Relaxed structures: P42/mnm RuO2(101) on Fm-3m LaMg3(111)

2 cells of RuO2(101) on 2 of LaMg3(111), with [10-1] along [10-1]; the film is strained by +2.4% and −3.0% in the plane and +0.2% along its normal. The learned potential PET-MAD placed the film on the substrate, for up to three pairs of terminations. DFT then relaxed up to 6 Å on each side of the interface, with the rest of the substrate held and the rest of the film rigid, and the same atoms of each slab alone.

The interface (6 La, 18 Mg, 40 O and 20 Ru atoms), relaxed in r2SCAN+rVV10:
84
Lattice="5.2818 0 0 0 9.1483 0 0 0 38.4" pbc="T T F"
Mg 2.645 1.53 7.226
Mg 0.004 6.104 7.226
Mg 0.005 3.052 8.475
Mg 2.646 7.626 8.475
Mg 0.005 0.003 8.753
Mg 2.646 4.577 8.753
La 2.643 1.532 10.309
La 0.002 6.107 10.309
Mg 0.005 3.055 11.509
Mg 2.646 7.629 11.509
Mg 0 0 12.49
Mg 2.641 4.574 12.49
Mg 2.641 1.525 13.568
Mg 0 6.099 13.568
La 5.276 3.06 14.631
La 2.646 7.632 14.594
Mg 2.647 4.577 15.745
Mg 0.007 9.071 15.759
Mg 2.669 1.235 17.403
Mg 5.257 5.901 17.354
Mg 2.622 7.196 17.689
Mg 5.258 2.889 17.99
O 4.026 1.635 18.779
O 1.467 2.001 18.763
O 1.274 6.458 18.983
O 3.963 6.496 18.982
La 2.649 4.321 19.279
La 0.077 8.697 19.258
Ru 5.242 5.211 20.096
Ru 2.621 7.724 20.225
Ru 3.98 1.736 20.802
Ru 1.356 2.08 20.79
O 4.068 3.834 21.043
O 1.325 4.147 21.125
O 4.01 8.822 21.113
O 1.452 9.107 21.085
O 5.237 6.223 21.962
O 2.595 6.631 22.002
O 0.045 1.788 22.284
O 2.664 2.005 22.292
Ru 1.465 5.334 22.841
Ru 4.111 7.555 22.828
Ru 1.476 0.582 23.032
Ru 4.123 3.187 23.016
O 3.001 4.501 23.716
O 0.356 8.398 23.706
O 0.41 4.004 23.764
O 3.052 8.913 23.752
O 1.656 6.238 24.644
O 4.304 6.676 24.641
O 1.589 1.551 24.739
O 4.236 2.21 24.726
Ru 3.22 0.739 25.483
Ru 0.58 3.025 25.481
Ru 3.22 5.313 25.483
Ru 0.58 7.599 25.481
O 2.17 3.887 26.258
O 4.8 4.457 26.255
O 2.17 8.461 26.258
O 4.8 9.032 26.255
O 3.384 1.589 27.257
O 0.745 2.178 27.255
O 3.384 6.163 27.257
O 0.745 6.752 27.255
Ru 4.987 0.76 28.038
Ru 2.349 3.01 28.038
Ru 4.987 5.334 28.038
Ru 2.349 7.584 28.038
O 3.959 3.869 28.777
O 1.318 4.472 28.777
O 3.959 8.444 28.777
O 1.318 9.046 28.777
O 5.147 1.619 29.815
O 2.507 2.148 29.815
O 5.147 6.193 29.815
O 2.507 6.722 29.815
Ru 1.505 0.634 30.545
Ru 4.146 3.132 30.542
Ru 1.505 5.208 30.545
Ru 4.146 7.706 30.542
O 0.363 3.944 31.264
O 3.007 4.405 31.267
O 0.363 8.518 31.264
O 3.007 8.979 31.267

The strained slab of P42/mnm RuO2(101) alone (40 O and 20 Ru atoms), relaxed in r2SCAN+rVV10:
60
Lattice="5.2818 0 0 0 9.1483 0 0 0 25.6" pbc="T T F"
O 3.369 1.687 7.028
O 0.727 2.143 7.028
O 3.369 6.261 7.028
O 0.727 6.718 7.028
Ru 4.868 0.877 7.747
Ru 2.227 2.952 7.747
Ru 4.868 5.452 7.747
Ru 2.227 7.526 7.747
O 3.883 3.931 8.472
O 1.241 4.471 8.473
O 3.883 8.505 8.472
O 1.241 9.046 8.473
O 5.105 1.621 9.506
O 2.464 2.208 9.507
O 5.105 6.195 9.506
O 2.464 6.783 9.507
Ru 1.428 0.758 10.246
Ru 4.069 3.072 10.246
Ru 1.428 5.332 10.246
Ru 4.069 7.646 10.246
O 0.402 3.905 11.022
O 3.043 4.498 11.022
O 0.402 8.479 11.022
O 3.043 9.072 11.022
O 1.6 1.625 12.033
O 4.242 2.203 12.033
O 1.6 6.199 12.033
O 4.242 6.777 12.033
Ru 3.21 0.771 12.8
Ru 0.57 3.057 12.799
Ru 3.21 5.345 12.8
Ru 0.57 7.631 12.799
O 2.159 3.919 13.576
O 4.789 4.489 13.572
O 2.159 8.493 13.576
O 4.789 9.063 13.572
O 3.373 1.62 14.575
O 0.734 2.21 14.573
O 3.373 6.195 14.575
O 0.734 6.784 14.573
Ru 4.976 0.792 15.356
Ru 2.338 3.042 15.355
Ru 4.976 5.366 15.356
Ru 2.338 7.616 15.355
O 3.949 3.901 16.094
O 1.308 4.503 16.094
O 3.949 8.475 16.094
O 1.308 9.078 16.094
O 5.137 1.65 17.133
O 2.496 2.18 17.133
O 5.137 6.225 17.133
O 2.496 6.754 17.133
Ru 1.494 0.666 17.863
Ru 4.135 3.163 17.859
Ru 1.494 5.24 17.863
Ru 4.135 7.738 17.859
O 0.353 3.976 18.582
O 2.997 4.437 18.584
O 0.353 8.55 18.582
O 2.997 9.011 18.584
